Relaxed structures: Fd-3m Ca2Ta2O7(100) on P4/nmm WO3(001)

1 cell of Ca2Ta2O7(100) on 2 of WO3(001), with [01-1] along [110]; the film is strained by +1.8% and +1.8% in the plane and −1.2% along its normal. The learned potential PET-MAD placed the film on the substrate, for up to three pairs of terminations. DFT then relaxed up to 6 Å on each side of the interface, with the rest of the substrate held and the rest of the film rigid, and the same atoms of each slab alone.

The interface (14 Ca, 121 O, 14 Ta and 24 W atoms), relaxed in r2SCAN+rVV10:
173
Lattice="5.3025 5.3025 0 -5.3025 5.3025 0 0 0 57.6" pbc="T T F"
O 0 2.65 6.908
O 0 7.953 6.908
W 0.006 2.653 8.593
W 0.006 7.955 8.593
O -3.957 4.006 8.858
O -1.36 3.998 8.858
O 1.346 4.006 8.858
O 3.942 3.998 8.858
O -3.952 6.601 8.868
O -1.353 6.601 8.869
O 1.351 6.601 8.868
O 3.949 6.601 8.869
W -2.647 5.304 9.284
W 2.656 5.304 9.284
O -0.003 2.655 10.916
O -0.003 7.958 10.916
O -2.65 5.3 11.002
O 2.653 5.3 11.002
W 0 2.651 12.67
W 0 7.954 12.67
O -1.326 1.326 12.927
O 1.326 1.326 12.927
O -3.977 3.977 12.927
O -1.326 3.977 12.927
O 1.326 3.977 12.927
O 3.977 3.977 12.927
O -1.326 6.628 12.927
O 1.326 6.628 12.927
W -2.651 5.303 13.183
W 2.651 5.303 13.183
O 0 2.651 14.838
O 0 7.954 14.838
O -2.651 5.303 14.937
O 2.651 5.303 14.937
W 0 2.651 16.59
W 0 7.954 16.59
O -1.326 1.326 16.847
O 1.326 1.326 16.847
O -3.977 3.977 16.847
O -1.326 3.977 16.847
O 1.326 3.977 16.847
O 3.977 3.977 16.847
O -1.326 6.628 16.847
O 1.326 6.628 16.847
W -2.651 5.303 17.104
W 2.651 5.303 17.104
O 0 2.651 18.758
O 0 7.954 18.758
O -2.651 5.303 18.857
O 2.651 5.303 18.857
W 0 2.651 20.511
W 0 7.954 20.511
O -1.326 1.326 20.767
O 1.326 1.326 20.767
O -3.977 3.977 20.767
O -1.326 3.977 20.767
O 1.326 3.977 20.767
O 3.977 3.977 20.767
O -1.326 6.628 20.767
O 1.326 6.628 20.767
W -2.651 5.303 21.024
W 2.651 5.303 21.024
O 0 2.651 22.678
O 0 7.954 22.678
O -2.651 5.303 22.777
O 2.651 5.303 22.777
W 0 2.651 24.431
W 0 7.954 24.431
O -1.326 1.326 24.688
O 1.326 1.326 24.688
O -3.977 3.977 24.688
O -1.326 3.977 24.688
O 1.326 3.977 24.688
O 3.977 3.977 24.688
O -1.326 6.628 24.688
O 1.326 6.628 24.688
W 2.635 5.294 24.922
W -2.644 5.295 24.96
O 0.061 7.917 26.573
O 0.056 2.911 26.685
O -2.603 5.25 26.696
O 2.534 5.243 26.689
O 1.162 1.209 28.345
O -1.557 1.588 28.285
W -0.11 8.022 28.289
W 0.014 2.908 28.463
O 4.152 4.192 28.471
W 2.672 5.553 28.737
O -1.452 6.875 28.692
O -1.209 4.231 28.776
O 1.138 6.542 28.773
O 1.517 3.891 28.926
W -2.859 5.382 28.927
O 1.393 9.114 28.858
O -0.168 2.236 30.316
O 3.104 5.532 30.482
O -2.947 5.733 30.588
Ta -0.783 1.144 31.798
Ca 1.95 3.526 31.781
O 4.503 4.632 32.545
O -2.021 2.036 32.684
O 0.719 1.71 32.818
O 1.009 4.781 33.118
O -2.5 4.924 33.108
O -2.032 7.763 33.544
Ca -0.743 3.756 34.146
Ta -3.224 6.202 34.086
Ta -0.831 9.1 34.306
Ca 1.869 6.403 34.361
O -4.699 5.041 34.864
O 0.028 7.709 35.337
O 3.239 4.604 35.424
O 1.254 2.449 35.508
O -2.028 2.463 35.567
O -2.043 5.728 35.579
O 0.617 5.129 36.132
Ta 1.873 3.711 36.748
Ca -0.681 1.163 36.782
Ca -3.316 3.821 36.789
Ta -0.708 6.431 36.795
O -2.028 7.772 37.454
O 0.621 3.089 38.057
O -4.677 5.121 38.06
O -1.408 5.123 38.06
O 2.654 5.118 38.061
O 0.628 7.155 38.054
O -2.027 2.468 38.664
Ta -0.709 3.792 39.343
Ca -3.354 6.447 39.344
Ta 1.943 6.443 39.345
Ca -0.699 9.095 39.346
O 0.622 5.12 40.024
O 0.003 2.467 40.627
O -2.027 4.503 40.632
O 3.272 5.741 40.63
O -2.027 7.773 40.63
O 1.241 7.774 40.627
O -4.678 5.122 41.234
Ta -0.702 1.142 41.912
Ta -3.353 3.793 41.917
Ca 1.945 3.793 41.915
Ca -0.703 6.448 41.917
O -2.028 2.47 42.595
O 0.628 1.853 43.195
O -2.649 5.118 43.202
O 0.625 5.121 43.201
O 3.894 5.123 43.201
O 0.621 8.392 43.198
O -2.027 7.77 43.805
Ca -0.724 3.776 44.456
Ta -3.343 6.439 44.454
Ca 1.943 6.462 44.516
Ta -0.61 9.039 44.511
O -4.674 5.14 45.117
O -0.014 7.681 45.635
O -2.034 5.637 45.707
O -1.978 2.45 45.756
O 3.356 4.606 45.874
O 1.264 2.369 45.965
O 0.699 4.982 46.366
Ca -0.578 1.098 47.011
Ta 2.141 3.757 46.982
Ta -0.762 6.195 47.055
Ca -3.126 3.81 47.215
O -1.926 7.743 47.678
O 0.723 7.178 48.047
O 0.388 10.091 48.18
O -1.333 5.039 48.278
O -1.891 1.957 48.827
O 2.119 4.52 48.789
Ta 1.887 6.423 49.292
Ca -0.5 8.675 49.383
O 1.077 7.196 50.702

The strained slab of Fd-3m Ca2Ta2O7(100) alone (14 Ca, 49 O and 14 Ta atoms), relaxed in r2SCAN+rVV10:
77
Lattice="5.3025 5.3025 0 -5.3025 5.3025 0 0 0 33.6" pbc="T T F"
O 0.113 1.902 6.708
Ca 1.723 3.379 8.037
Ta -0.68 1.142 8.131
O 4.383 4.546 8.644
O 3.122 7.296 8.642
O -2.731 5.053 9.14
O 0.851 4.782 9.257
O 0.508 1.875 9.369
O -2.152 7.745 9.752
Ca -0.954 3.813 10.215
Ta -3.315 6.198 10.369
Ca 1.8 6.393 10.433
Ta -0.912 9.063 10.439
O -4.771 4.979 11.059
O -0.053 7.669 11.475
O 3.173 4.592 11.553
O -2.098 2.444 11.681
O -2.051 5.639 11.726
O 1.248 2.378 11.792
O 0.591 5.136 12.315
Ca -0.709 1.165 12.927
Ta 1.832 3.74 12.923
Ca -3.352 3.777 12.98
Ta -0.741 6.443 12.976
O -2.05 7.771 13.627
O 0.598 3.087 14.23
O -4.7 5.119 14.233
O -1.431 5.121 14.234
O 2.632 5.116 14.234
O 0.605 7.154 14.228
O -2.05 2.466 14.837
Ta -0.731 3.79 15.517
Ca -3.376 6.446 15.517
Ta 1.921 6.441 15.518
Ca -0.722 9.093 15.52
O 0.6 5.118 16.197
O -0.019 2.465 16.8
O -2.049 4.501 16.805
O 3.249 5.739 16.804
O -2.05 7.771 16.804
O 1.218 7.773 16.8
O -4.701 5.12 17.407
Ta -0.724 1.14 18.086
Ta -3.376 3.791 18.09
Ca 1.923 3.792 18.088
Ca -0.725 6.446 18.09
O -2.05 2.468 18.768
O 0.606 1.851 19.369
O -2.671 5.116 19.375
O 0.603 5.119 19.374
O 3.872 5.121 19.375
O 0.598 8.39 19.371
O -2.05 7.768 19.978
Ca -0.746 3.775 20.629
Ta -3.365 6.437 20.628
Ca 1.921 6.46 20.689
Ta -0.632 9.037 20.684
O -4.696 5.138 21.291
O -0.036 7.679 21.808
O -2 2.448 21.929
O -2.056 5.635 21.881
O 3.333 4.605 22.048
O 1.242 2.367 22.139
O 0.676 4.981 22.54
Ca -0.6 1.096 23.185
Ta 2.119 3.756 23.155
Ta -0.785 6.193 23.229
Ca -3.149 3.808 23.388
O -1.948 7.741 23.852
O 0.701 7.177 24.22
O 0.366 10.09 24.354
O -1.355 5.037 24.451
O -1.913 1.955 25
O 2.097 4.518 24.963
Ta 1.865 6.421 25.465
Ca -0.523 8.673 25.557
O 1.055 7.194 26.876
